Relaxed structures from a DFT study of O at the Σ3 (110) twist grain boundary in bcc Mo

They can include metastable forms and reference structures, such as a clean host or a free molecule. Learned potentials proposed many of the starting structures, and made any amorphous part.

A periodic cell (156 Mo and 1 O atoms), relaxed in r2SCAN with the first 24 atoms held:
157
Lattice="7.7178 5.4573 0 -7.7178 5.4573 0 -1.2939 -1.0299 29.1011" pbc="T T T"
Mo -3.859 4.106 0.008
Mo 3.859 4.106 0.008
Mo -3.859 6.834 0.008
Mo 3.859 6.834 0.008
Mo -1.278 2.285 0.075
Mo 1.276 3.164 0.08
Mo -1.278 5.014 0.075
Mo 6.44 5.014 0.075
Mo -6.442 5.892 0.08
Mo 1.276 5.893 0.08
Mo -1.278 7.742 0.075
Mo 1.276 8.621 0.08
Mo -3.873 1.317 26.81
Mo 1.288 2.204 26.816
Mo -3.873 4.046 26.81
Mo 3.845 4.046 26.81
Mo -6.43 4.932 26.816
Mo 1.288 4.933 26.816
Mo -3.873 6.774 26.81
Mo 1.288 7.661 26.816
Mo -1.293 0.379 26.88
Mo -1.293 3.108 26.88
Mo -1.293 5.836 26.88
Mo -1.293 8.565 26.88
Mo 0.004 1.361 2.279
Mo 2.579 2.276 2.266
Mo -2.57 3.18 2.266
Mo 0.004 4.09 2.28
Mo -5.139 5.004 2.265
Mo 2.579 5.004 2.266
Mo -2.569 5.908 2.267
Mo 5.148 5.909 2.267
Mo 0.005 6.818 2.279
Mo 2.579 7.733 2.266
Mo -2.569 8.637 2.266
Mo 0.005 9.547 2.28
Mo -1.279 2.275 4.49
Mo 1.296 3.178 4.489
Mo -3.85 4.09 4.483
Mo 3.867 4.091 4.484
Mo -1.279 5.004 4.489
Mo 6.438 5.004 4.49
Mo -6.421 5.907 4.488
Mo 1.296 5.907 4.488
Mo -3.85 6.82 4.482
Mo 3.868 6.819 4.482
Mo -1.28 7.732 4.49
Mo 1.296 8.636 4.488
Mo 0.01 1.362 6.714
Mo 2.587 2.27 6.715
Mo -2.564 3.181 6.709
Mo 0.013 4.089 6.713
Mo -5.131 5.001 6.712
Mo 2.589 4.999 6.712
Mo -2.564 5.91 6.711
Mo 5.155 5.91 6.712
Mo 0.013 6.819 6.711
Mo 2.587 7.727 6.712
Mo -2.564 8.639 6.711
Mo 0.011 9.549 6.714
Mo -1.271 2.27 8.939
Mo 1.305 3.176 8.934
Mo -3.844 4.087 8.936
Mo 3.874 4.09 8.943
Mo -1.271 5 8.931
Mo 6.445 5.003 8.939
Mo -6.415 5.907 8.938
Mo 1.305 5.907 8.932
Mo -3.845 6.819 8.941
Mo 3.876 6.818 8.941
Mo -1.27 7.734 8.935
Mo 1.304 8.639 8.928
Mo 0.029 4.085 11.136
Mo -2.558 5.907 11.134
Mo 0.03 6.829 11.124
Mo 0.014 1.362 11.159
Mo 2.595 2.263 11.169
Mo -2.555 3.174 11.155
Mo -5.138 4.995 11.153
Mo 2.598 4.996 11.16
Mo 5.166 5.907 11.174
Mo 2.59 7.726 11.152
Mo -2.55 8.64 11.161
Mo 0.017 9.556 11.157
Mo -1.199 5.037 13.271
Mo -1.249 7.748 13.343
Mo -1.262 2.31 13.382
Mo 1.31 3.157 13.365
Mo -3.865 4.054 13.369
Mo 3.882 4.066 13.427
Mo 6.45 5.021 13.387
Mo -6.415 5.897 13.394
Mo 1.318 5.899 13.352
Mo -3.83 6.804 13.387
Mo 3.866 6.783 13.42
Mo 1.282 8.619 13.354
Mo -2.415 4.596 15.463
Mo 0.045 1.256 15.682
Mo -2.562 2.091 15.73
Mo -5.133 3.055 15.729
Mo 0.06 3.97 15.667
Mo -5.106 5.756 15.74
Mo 2.582 5.786 15.744
Mo 0.046 6.739 15.651
Mo -2.549 7.715 15.668
Mo 0.025 9.469 15.672
Mo 2.582 3.092 15.755
Mo 5.141 4.908 15.76
O -3.096 6.006 16.637
Mo -1.292 3.081 17.938
Mo -1.283 5.834 17.911
Mo 1.267 7.646 17.932
Mo -1.277 0.361 17.961
Mo 1.265 2.2 17.967
Mo -3.872 3.941 17.977
Mo 3.858 4.019 17.964
Mo -6.434 4.913 17.953
Mo 1.265 4.934 17.958
Mo 3.848 6.744 17.965
Mo -1.281 8.575 17.959
Mo -3.98 6.87 18.166
Mo -0.017 1.295 20.177
Mo -2.572 2.197 20.181
Mo -5.151 3.106 20.164
Mo 2.523 3.159 20.232
Mo -0.025 4.028 20.164
Mo -2.588 4.931 20.169
Mo 5.133 4.941 20.182
Mo -5.172 5.836 20.205
Mo 2.558 5.84 20.173
Mo -0.015 6.746 20.16
Mo -2.576 7.672 20.205
Mo -0.006 9.473 20.172
Mo -1.296 0.386 22.414
Mo -3.872 1.303 22.404
Mo 1.266 2.206 22.409
Mo -1.3 3.119 22.406
Mo -3.869 4.025 22.403
Mo 3.847 4.034 22.412
Mo -6.45 4.925 22.411
Mo 1.259 4.947 22.417
Mo -1.299 5.842 22.41
Mo -3.872 6.761 22.414
Mo 1.271 7.658 22.406
Mo -1.294 8.572 22.411
Mo -0.014 1.304 24.628
Mo -2.58 2.205 24.621
Mo -5.156 3.118 24.613
Mo 2.559 3.122 24.615
Mo -7.73 4.032 24.623
Mo -0.013 4.031 24.624
Mo -2.58 4.934 24.623
Mo 5.138 4.934 24.626
Mo -5.157 5.847 24.614
Mo 2.563 5.849 24.614
Mo -0.014 6.763 24.625
Mo -2.579 7.662 24.625

A periodic cell (156 Mo and 1 O atoms), relaxed in r2SCAN with the first 24 atoms held:
157
Lattice="7.7178 5.4573 0 -7.7178 5.4573 0 -1.2939 -1.0299 29.1011" pbc="T T T"
Mo -3.859 4.106 0.008
Mo 3.859 4.106 0.008
Mo -3.859 6.834 0.008
Mo 3.859 6.834 0.008
Mo -1.278 2.285 0.075
Mo 1.276 3.164 0.08
Mo -1.278 5.014 0.075
Mo 6.44 5.014 0.075
Mo -6.442 5.892 0.08
Mo 1.276 5.893 0.08
Mo -1.278 7.742 0.075
Mo 1.276 8.621 0.08
Mo -3.873 1.317 26.81
Mo 1.288 2.204 26.816
Mo -3.873 4.046 26.81
Mo 3.845 4.046 26.81
Mo -6.43 4.932 26.816
Mo 1.288 4.933 26.816
Mo -3.873 6.774 26.81
Mo 1.288 7.661 26.816
Mo -1.293 0.379 26.88
Mo -1.293 3.108 26.88
Mo -1.293 5.836 26.88
Mo -1.293 8.565 26.88
Mo -0.001 1.347 2.279
Mo 2.573 2.261 2.267
Mo -2.577 3.165 2.265
Mo -0.003 4.075 2.281
Mo -5.146 4.989 2.266
Mo 2.572 4.989 2.266
Mo -2.576 5.895 2.266
Mo 5.142 5.894 2.269
Mo -0.003 6.803 2.281
Mo 2.572 7.719 2.266
Mo -2.577 8.621 2.265
Mo -0.003 9.533 2.28
Mo -1.294 2.245 4.492
Mo 1.284 3.151 4.49
Mo -3.863 4.064 4.482
Mo 3.855 4.063 4.486
Mo -1.295 4.971 4.489
Mo 6.422 4.973 4.488
Mo -6.436 5.88 4.487
Mo 1.284 5.879 4.488
Mo -3.864 6.791 4.484
Mo 3.854 6.79 4.483
Mo -1.294 7.703 4.49
Mo 1.281 8.605 4.487
Mo -0.009 1.327 6.71
Mo 2.569 2.233 6.716
Mo -2.577 3.14 6.712
Mo -0.006 4.051 6.713
Mo -5.153 4.953 6.706
Mo 2.567 4.954 6.716
Mo -2.583 5.87 6.718
Mo 5.138 5.87 6.714
Mo -0.018 6.762 6.703
Mo 2.569 7.681 6.708
Mo -2.584 8.594 6.72
Mo -0.013 9.504 6.71
Mo -1.288 2.226 8.943
Mo -3.857 4.028 8.919
Mo 3.862 4.045 8.947
Mo 6.418 4.948 8.939
Mo 1.28 5.85 8.945
Mo -6.454 5.859 8.912
Mo -3.87 6.766 8.949
Mo 3.854 6.759 8.943
Mo -1.307 7.67 8.95
Mo 1.242 8.53 8.885
Mo 1.286 3.133 8.953
Mo -1.291 4.954 8.954
Mo -5.27 4.792 10.957
Mo -0.027 9.48 11.145
Mo 0.013 1.309 11.16
Mo 2.57 2.282 11.158
Mo -2.556 3.106 11.166
Mo -0.007 4.038 11.182
Mo 2.58 4.939 11.178
Mo -2.572 5.853 11.207
Mo 5.156 5.86 11.177
Mo -0.002 6.746 11.159
Mo 2.581 7.658 11.17
Mo -2.573 8.594 11.191
O -4.353 5.65 12.457
Mo -1.245 2.235 13.392
Mo 1.309 3.106 13.392
Mo -1.221 4.959 13.412
Mo 6.486 4.985 13.389
Mo -6.397 5.824 13.388
Mo 1.302 5.836 13.39
Mo -1.228 7.723 13.399
Mo 1.282 8.539 13.362
Mo -3.823 4.001 13.52
Mo 3.9 4.124 13.484
Mo 3.883 6.8 13.454
Mo -3.724 7.052 13.693
Mo 0.039 1.357 15.691
Mo -5.095 3.187 15.741
Mo 0.035 4.091 15.707
Mo 0.042 6.823 15.705
Mo 0.053 9.554 15.684
Mo -2.535 2.29 15.773
Mo 2.605 3.228 15.804
Mo -2.547 5.032 15.782
Mo 5.178 5.043 15.771
Mo -5.099 5.94 15.798
Mo 2.613 5.922 15.766
Mo -2.515 7.794 15.833
Mo -1.246 0.454 17.965
Mo 1.314 2.281 17.97
Mo -1.251 3.178 17.966
Mo -3.824 4.097 17.972
Mo 3.889 4.11 17.989
Mo -6.398 5.006 17.956
Mo 1.309 5.015 17.973
Mo -1.251 5.908 17.97
Mo -3.828 6.832 17.994
Mo 3.889 6.831 17.974
Mo 1.319 7.738 17.96
Mo -1.243 8.646 17.978
Mo 0.021 1.351 20.177
Mo -2.546 2.264 20.181
Mo -5.125 3.169 20.182
Mo 2.591 3.172 20.188
Mo 0.022 4.081 20.179
Mo -2.548 4.992 20.183
Mo 5.17 4.997 20.185
Mo -5.126 5.896 20.186
Mo 2.593 5.9 20.186
Mo 0.024 6.809 20.182
Mo -2.546 7.721 20.189
Mo 0.023 9.54 20.176
Mo -1.272 0.425 22.414
Mo -3.845 1.339 22.409
Mo 1.296 2.241 22.407
Mo -1.273 3.153 22.415
Mo -3.844 4.066 22.408
Mo 3.873 4.067 22.409
Mo -6.421 4.97 22.408
Mo 1.295 4.97 22.407
Mo -1.272 5.881 22.416
Mo -3.845 6.796 22.409
Mo 1.296 7.7 22.406
Mo -1.272 8.61 22.415
Mo 0.001 1.321 24.624
Mo -2.566 2.224 24.624
Mo -5.142 3.14 24.614
Mo 2.575 3.14 24.614
Mo -7.716 4.049 24.624
Mo 0.002 4.049 24.625
Mo -2.567 4.954 24.625
Mo 5.151 4.953 24.624
Mo -5.142 5.869 24.614
Mo 2.575 5.869 24.613
Mo 0.002 6.778 24.625
Mo -2.567 7.682 24.626

A periodic cell (155 Mo and 1 O atoms), relaxed in r2SCAN with the first 24 atoms held:
156
Lattice="7.7178 5.4573 0 -7.7178 5.4573 0 -1.2939 -1.0299 29.1011" pbc="T T T"
Mo -3.859 4.106 0.008
Mo 3.859 4.106 0.008
Mo -3.859 6.834 0.008
Mo 3.859 6.834 0.008
Mo -1.278 2.285 0.075
Mo 1.276 3.164 0.08
Mo -1.278 5.014 0.075
Mo 6.44 5.014 0.075
Mo -6.442 5.892 0.08
Mo 1.276 5.893 0.08
Mo -1.278 7.742 0.075
Mo 1.276 8.621 0.08
Mo -3.873 1.317 26.81
Mo 1.288 2.204 26.816
Mo -3.873 4.046 26.81
Mo 3.845 4.046 26.81
Mo -6.43 4.932 26.816
Mo 1.288 4.933 26.816
Mo -3.873 6.774 26.81
Mo 1.288 7.661 26.816
Mo -1.293 0.379 26.88
Mo -1.293 3.108 26.88
Mo -1.293 5.836 26.88
Mo -1.293 8.565 26.88
Mo 0.001 1.38 2.288
Mo 2.575 2.295 2.276
Mo -2.574 3.198 2.277
Mo 0 4.108 2.289
Mo -5.142 5.023 2.276
Mo 2.575 5.023 2.275
Mo -2.573 5.928 2.277
Mo 5.144 5.927 2.276
Mo 0.001 6.838 2.287
Mo 2.575 7.752 2.276
Mo -2.573 8.656 2.277
Mo 0.001 9.565 2.29
Mo -1.288 2.31 4.508
Mo 1.288 3.213 4.505
Mo -3.857 4.126 4.502
Mo 3.861 4.126 4.501
Mo -1.286 5.042 4.504
Mo 6.432 5.041 4.506
Mo -6.429 5.944 4.506
Mo 1.288 5.942 4.506
Mo -3.859 6.854 4.501
Mo 3.859 6.853 4.5
Mo -1.288 7.767 4.509
Mo 1.289 8.673 4.505
Mo 0.002 1.415 6.742
Mo 2.577 2.325 6.739
Mo -2.573 3.237 6.732
Mo -0.001 4.141 6.742
Mo -5.143 5.055 6.742
Mo 2.575 5.05 6.74
Mo -2.577 5.961 6.741
Mo 5.144 5.964 6.743
Mo 0 6.872 6.739
Mo 2.579 7.782 6.741
Mo -2.573 8.693 6.734
Mo 0.001 9.601 6.734
Mo -1.285 2.341 8.976
Mo 1.291 3.251 8.968
Mo -3.862 4.158 8.977
Mo 3.853 4.154 8.983
Mo -1.285 5.077 8.973
Mo 6.429 5.069 8.965
Mo -6.426 5.981 8.965
Mo 1.29 5.98 8.966
Mo -3.855 6.897 8.973
Mo 3.861 6.887 8.967
Mo -1.282 7.807 8.974
Mo 1.288 8.705 8.962
Mo 0.003 1.456 11.194
Mo 2.547 2.332 11.227
Mo -2.574 3.265 11.178
Mo 0.008 4.189 11.185
Mo -5.149 5.091 11.199
Mo 2.571 5.087 11.194
Mo -2.577 5.996 11.187
Mo 5.149 5.988 11.203
Mo 0.001 6.911 11.191
Mo 2.565 7.811 11.2
Mo -2.574 8.73 11.213
Mo 0.02 9.658 11.164
Mo -1.281 2.444 13.351
Mo 1.264 3.271 13.388
Mo -3.845 4.127 13.399
Mo 3.836 4.124 13.44
Mo -1.288 5.157 13.389
Mo 6.515 5.201 13.41
Mo 1.275 6.009 13.405
Mo 3.858 6.844 13.429
Mo -1.278 7.88 13.387
Mo 1.285 8.8 13.375
Mo -3.883 6.833 13.457
O -7.024 5.268 14.368
Mo -5.245 5.721 15.583
Mo -0.067 1.291 15.667
Mo -2.607 2.121 15.723
Mo -5.139 2.946 15.723
Mo 2.547 2.997 15.747
Mo -0.032 3.966 15.691
Mo -2.63 4.848 15.724
Mo 5.108 4.841 15.713
Mo 2.548 5.712 15.747
Mo -0.027 6.699 15.698
Mo -2.632 7.554 15.712
Mo -0.041 9.351 15.758
Mo -1.311 0.307 17.919
Mo 1.247 2.124 17.916
Mo -1.324 3.052 17.938
Mo 3.831 3.945 17.946
Mo -3.907 3.964 17.917
Mo -6.462 4.867 17.92
Mo 1.248 4.864 17.943
Mo -1.326 5.772 17.933
Mo -3.901 6.669 17.924
Mo 3.833 6.672 17.942
Mo 1.254 7.585 17.945
Mo -1.336 8.487 17.958
Mo -0.029 1.243 20.148
Mo -2.602 2.156 20.151
Mo -5.173 3.06 20.151
Mo 2.543 3.058 20.157
Mo -0.032 3.969 20.15
Mo -2.603 4.885 20.16
Mo 5.119 4.885 20.163
Mo -5.177 5.789 20.151
Mo 2.544 5.784 20.159
Mo -0.03 6.7 20.16
Mo -2.604 7.608 20.161
Mo -0.031 9.429 20.152
Mo -1.307 0.352 22.393
Mo -3.879 1.266 22.39
Mo 1.261 2.169 22.389
Mo -1.308 3.081 22.393
Mo -3.88 3.993 22.386
Mo 3.838 3.993 22.388
Mo -6.455 4.897 22.39
Mo 1.262 4.896 22.392
Mo -1.31 5.808 22.391
Mo -3.882 6.723 22.388
Mo 1.261 7.626 22.389
Mo -1.308 8.538 22.398
Mo -0.017 1.284 24.616
Mo -2.585 2.186 24.613
Mo -5.161 3.101 24.605
Mo 2.556 3.102 24.605
Mo -7.734 4.012 24.615
Mo -0.017 4.012 24.613
Mo -2.585 4.914 24.614
Mo 5.133 4.917 24.616
Mo -5.162 5.829 24.603
Mo 2.557 5.83 24.602
Mo -0.015 6.74 24.617
Mo -2.585 7.644 24.614

A periodic cell (156 Mo and 1 O atoms), relaxed in r2SCAN with the first 24 atoms held:
157
Lattice="7.7178 5.4573 0 -7.7178 5.4573 0 -1.2939 -1.0299 29.1011" pbc="T T T"
Mo -3.859 4.106 0.008
Mo 3.859 4.106 0.008
Mo -3.859 6.834 0.008
Mo 3.859 6.834 0.008
Mo -1.278 2.285 0.075
Mo 1.276 3.164 0.08
Mo -1.278 5.014 0.075
Mo 6.44 5.014 0.075
Mo -6.442 5.892 0.08
Mo 1.276 5.893 0.08
Mo -1.278 7.742 0.075
Mo 1.276 8.621 0.08
Mo -3.873 1.317 26.81
Mo 1.288 2.204 26.816
Mo -3.873 4.046 26.81
Mo 3.845 4.046 26.81
Mo -6.43 4.932 26.816
Mo 1.288 4.933 26.816
Mo -3.873 6.774 26.81
Mo 1.288 7.661 26.816
Mo -1.293 0.379 26.88
Mo -1.293 3.108 26.88
Mo -1.293 5.836 26.88
Mo -1.293 8.565 26.88
Mo -0.004 1.361 2.283
Mo 2.57 2.275 2.268
Mo -2.579 3.179 2.268
Mo -0.004 4.089 2.28
Mo -5.147 5.004 2.268
Mo 2.571 5.004 2.269
Mo -2.578 5.908 2.267
Mo 5.14 5.908 2.267
Mo -0.004 6.818 2.281
Mo 2.57 7.732 2.267
Mo -2.578 8.637 2.268
Mo -0.004 9.546 2.281
Mo -1.296 2.273 4.493
Mo 1.279 3.177 4.492
Mo -3.868 4.089 4.484
Mo 3.85 4.089 4.486
Mo -1.297 5.002 4.493
Mo 6.422 5.001 4.493
Mo -6.439 5.905 4.492
Mo 1.279 5.905 4.492
Mo -3.868 6.819 4.486
Mo 3.851 6.818 4.489
Mo -1.297 7.73 4.492
Mo 1.28 8.634 4.492
Mo -0.014 1.36 6.717
Mo 2.561 2.268 6.717
Mo -2.589 3.178 6.719
Mo -0.014 4.088 6.718
Mo -5.155 4.997 6.718
Mo 2.562 4.998 6.719
Mo -2.591 5.906 6.716
Mo 5.127 5.906 6.715
Mo -0.013 6.818 6.716
Mo 2.562 7.725 6.717
Mo -2.589 8.637 6.718
Mo -0.014 9.543 6.716
Mo -1.308 2.273 8.939
Mo 1.267 3.179 8.94
Mo -3.873 4.087 8.947
Mo -1.308 5.002 8.94
Mo 6.411 5 8.943
Mo -6.451 5.9 8.937
Mo 1.268 5.904 8.942
Mo -3.879 6.816 8.949
Mo 3.843 6.819 8.947
Mo -1.313 7.719 8.936
Mo 1.269 8.629 8.939
Mo 3.839 4.086 8.95
Mo -0.037 9.519 11.126
Mo -0.016 1.363 11.159
Mo 2.549 2.269 11.161
Mo -2.594 3.178 11.173
Mo -0.027 4.1 11.152
Mo -5.165 4.99 11.165
Mo 2.563 5.008 11.168
Mo -2.601 5.91 11.185
Mo 5.125 5.905 11.164
Mo -0.02 6.816 11.158
Mo 2.557 7.724 11.17
Mo -2.598 8.628 11.168
Mo 1.248 3.249 13.332
Mo -6.527 5.756 13.272
Mo -1.295 2.291 13.369
Mo -3.872 4.076 13.445
Mo 3.865 4.119 13.434
Mo -1.299 5.023 13.378
Mo 6.417 4.992 13.356
Mo 1.265 5.897 13.376
Mo -3.858 6.818 13.446
Mo 3.857 6.814 13.446
Mo -1.3 7.739 13.37
Mo 1.268 8.596 13.371
O 1.919 1.666 14.573
Mo -0.005 1.34 15.68
Mo -0.013 4.098 15.691
Mo 5.157 4.978 15.746
Mo -0.003 6.791 15.681
Mo 0.006 9.509 15.681
Mo -2.565 2.233 15.753
Mo -5.134 3.104 15.76
Mo 2.61 3.224 15.805
Mo -2.565 4.945 15.764
Mo -5.059 5.721 15.842
Mo 2.587 5.862 15.753
Mo -2.566 7.699 15.755
Mo -1.264 0.412 17.943
Mo 1.305 2.229 17.966
Mo -1.268 3.128 17.958
Mo -3.829 4.02 17.996
Mo 3.883 4.059 17.976
Mo -6.419 4.952 17.959
Mo 1.287 4.969 17.961
Mo -1.273 5.863 17.962
Mo -3.85 6.778 17.963
Mo 3.872 6.773 17.967
Mo 1.295 7.684 17.956
Mo -1.27 8.593 17.955
Mo 0.011 1.314 20.171
Mo -2.552 2.216 20.184
Mo -5.136 3.126 20.181
Mo 2.583 3.133 20.18
Mo 0.011 4.04 20.169
Mo -2.559 4.954 20.178
Mo 5.162 4.957 20.181
Mo -5.133 5.855 20.181
Mo 2.583 5.859 20.179
Mo 0.006 6.774 20.175
Mo -2.558 7.684 20.181
Mo 0.006 9.499 20.172
Mo -1.279 0.397 22.411
Mo -3.854 1.312 22.405
Mo 1.288 2.215 22.404
Mo -1.282 3.127 22.409
Mo -3.851 4.038 22.405
Mo 3.866 4.041 22.403
Mo -6.431 4.943 22.403
Mo 1.288 4.944 22.402
Mo -1.279 5.854 22.411
Mo -3.853 6.769 22.404
Mo 1.288 7.672 22.404
Mo -1.281 8.582 22.408
Mo -0.001 1.308 24.623
Mo -2.57 2.21 24.623
Mo -5.148 3.126 24.611
Mo 2.57 3.126 24.611
Mo -7.72 4.036 24.624
Mo -0.002 4.036 24.623
Mo -2.571 4.939 24.623
Mo 5.147 4.938 24.622
Mo -5.146 5.854 24.611
Mo 2.571 5.854 24.612
Mo -0.003 6.764 24.62
Mo -2.571 7.667 24.623

A periodic cell (156 Mo and 1 O atoms), relaxed in r2SCAN with the first 24 atoms held:
157
Lattice="7.7178 5.4573 0 -7.7178 5.4573 0 -1.2939 -1.0299 29.1011" pbc="T T T"
Mo -3.859 4.106 0.008
Mo 3.859 4.106 0.008
Mo -3.859 6.834 0.008
Mo 3.859 6.834 0.008
Mo -1.278 2.285 0.075
Mo 1.276 3.164 0.08
Mo -1.278 5.014 0.075
Mo 6.44 5.014 0.075
Mo -6.442 5.892 0.08
Mo 1.276 5.893 0.08
Mo -1.278 7.742 0.075
Mo 1.276 8.621 0.08
Mo -3.873 1.317 26.81
Mo 1.288 2.204 26.816
Mo -3.873 4.046 26.81
Mo 3.845 4.046 26.81
Mo -6.43 4.932 26.816
Mo 1.288 4.933 26.816
Mo -3.873 6.774 26.81
Mo 1.288 7.661 26.816
Mo -1.293 0.379 26.88
Mo -1.293 3.108 26.88
Mo -1.293 5.836 26.88
Mo -1.293 8.565 26.88
Mo 0.005 1.358 2.282
Mo 2.579 2.272 2.268
Mo -2.569 3.176 2.268
Mo 0.005 4.086 2.281
Mo -5.139 5.001 2.268
Mo 2.58 5 2.268
Mo -2.569 5.906 2.268
Mo 5.15 5.905 2.267
Mo 0.005 6.814 2.281
Mo 2.579 7.73 2.268
Mo -2.569 8.633 2.268
Mo 0.005 9.543 2.282
Mo -1.279 2.268 4.493
Mo 1.298 3.172 4.492
Mo -3.849 4.085 4.486
Mo 3.87 4.085 4.485
Mo -1.279 4.996 4.493
Mo 6.439 4.996 4.493
Mo -6.42 5.9 4.492
Mo 1.297 5.901 4.492
Mo -3.849 6.812 4.486
Mo 3.868 6.813 4.488
Mo -1.278 7.725 4.493
Mo 1.297 8.629 4.492
Mo 0.014 1.35 6.716
Mo 2.591 2.263 6.717
Mo -2.561 3.17 6.718
Mo 0.015 4.08 6.718
Mo -5.128 4.988 6.72
Mo 2.589 4.991 6.721
Mo -2.561 5.9 6.716
Mo 5.156 5.901 6.716
Mo 0.014 6.808 6.717
Mo 2.591 7.72 6.717
Mo -2.563 8.629 6.717
Mo 0.015 9.539 6.716
Mo -1.269 2.259 8.942
Mo 1.308 3.162 8.94
Mo -3.839 4.078 8.95
Mo 3.873 4.076 8.947
Mo -1.268 4.985 8.94
Mo 6.448 4.992 8.94
Mo -6.406 5.901 8.937
Mo 1.307 5.891 8.939
Mo -3.84 6.805 8.949
Mo 3.874 6.802 8.946
Mo -1.268 7.72 8.939
Mo 1.305 8.621 8.943
Mo 0.028 4.059 11.148
Mo 0.034 9.554 11.13
Mo 0.02 1.344 11.156
Mo 2.601 2.248 11.184
Mo -2.563 3.149 11.166
Mo -5.121 4.988 11.168
Mo 2.595 4.981 11.172
Mo -2.549 5.889 11.161
Mo 5.161 5.891 11.17
Mo 0.015 6.798 11.16
Mo 2.592 7.712 11.164
Mo -2.553 8.624 11.167
Mo -1.239 4.9 13.321
Mo -1.195 7.85 13.284
Mo -1.264 2.258 13.374
Mo 1.302 3.135 13.379
Mo -3.865 4.023 13.435
Mo 3.872 4.067 13.447
Mo 6.45 5.018 13.367
Mo -6.415 5.877 13.373
Mo 1.3 5.869 13.37
Mo -3.862 6.783 13.443
Mo 3.862 6.786 13.446
Mo 1.299 8.624 13.36
O -1.91 6.453 14.572
Mo -0.002 1.305 15.68
Mo -2.593 2.218 15.75
Mo -5.162 3.1 15.748
Mo 0.007 3.999 15.693
Mo 0.002 6.758 15.679
Mo -0.011 9.502 15.683
Mo 2.556 3.131 15.77
Mo -2.608 4.862 15.791
Mo 5.128 4.975 15.756
Mo -5.153 5.835 15.758
Mo 2.559 5.843 15.758
Mo -2.67 7.824 15.85
Mo 1.259 7.668 17.943
Mo -1.301 0.397 17.957
Mo 1.267 2.216 17.962
Mo -1.293 3.112 17.959
Mo -3.883 4.021 17.972
Mo 3.824 4.06 18
Mo -6.452 4.944 17.954
Mo 1.262 4.952 17.958
Mo -1.31 5.852 17.965
Mo -3.871 6.757 17.964
Mo 3.842 6.763 17.966
Mo -1.302 8.588 17.962
Mo -0.016 1.302 20.175
Mo -2.589 2.217 20.179
Mo -5.167 3.119 20.181
Mo 2.553 3.121 20.178
Mo -0.02 4.036 20.169
Mo -2.589 4.942 20.18
Mo 5.13 4.949 20.181
Mo -5.165 5.849 20.181
Mo 2.546 5.86 20.185
Mo -0.02 6.762 20.172
Mo -2.59 7.678 20.182
Mo -0.014 9.492 20.173
Mo -1.299 0.394 22.411
Mo -3.87 1.306 22.405
Mo 1.267 2.212 22.405
Mo -1.299 3.122 22.409
Mo -3.873 4.034 22.403
Mo 3.845 4.038 22.406
Mo -6.449 4.941 22.401
Mo 1.269 4.938 22.403
Mo -1.301 5.851 22.411
Mo -3.872 6.764 22.404
Mo 1.267 7.67 22.404
Mo -1.299 8.58 22.41
Mo -0.012 1.305 24.62
Mo -2.581 2.208 24.623
Mo -5.157 3.124 24.611
Mo 2.561 3.123 24.611
Mo -7.731 4.034 24.625
Mo -0.013 4.034 24.624
Mo -2.581 4.937 24.622
Mo 5.137 4.937 24.622
Mo -5.156 5.852 24.611
Mo 2.56 5.852 24.612
Mo -0.013 6.761 24.623
Mo -2.581 7.666 24.622
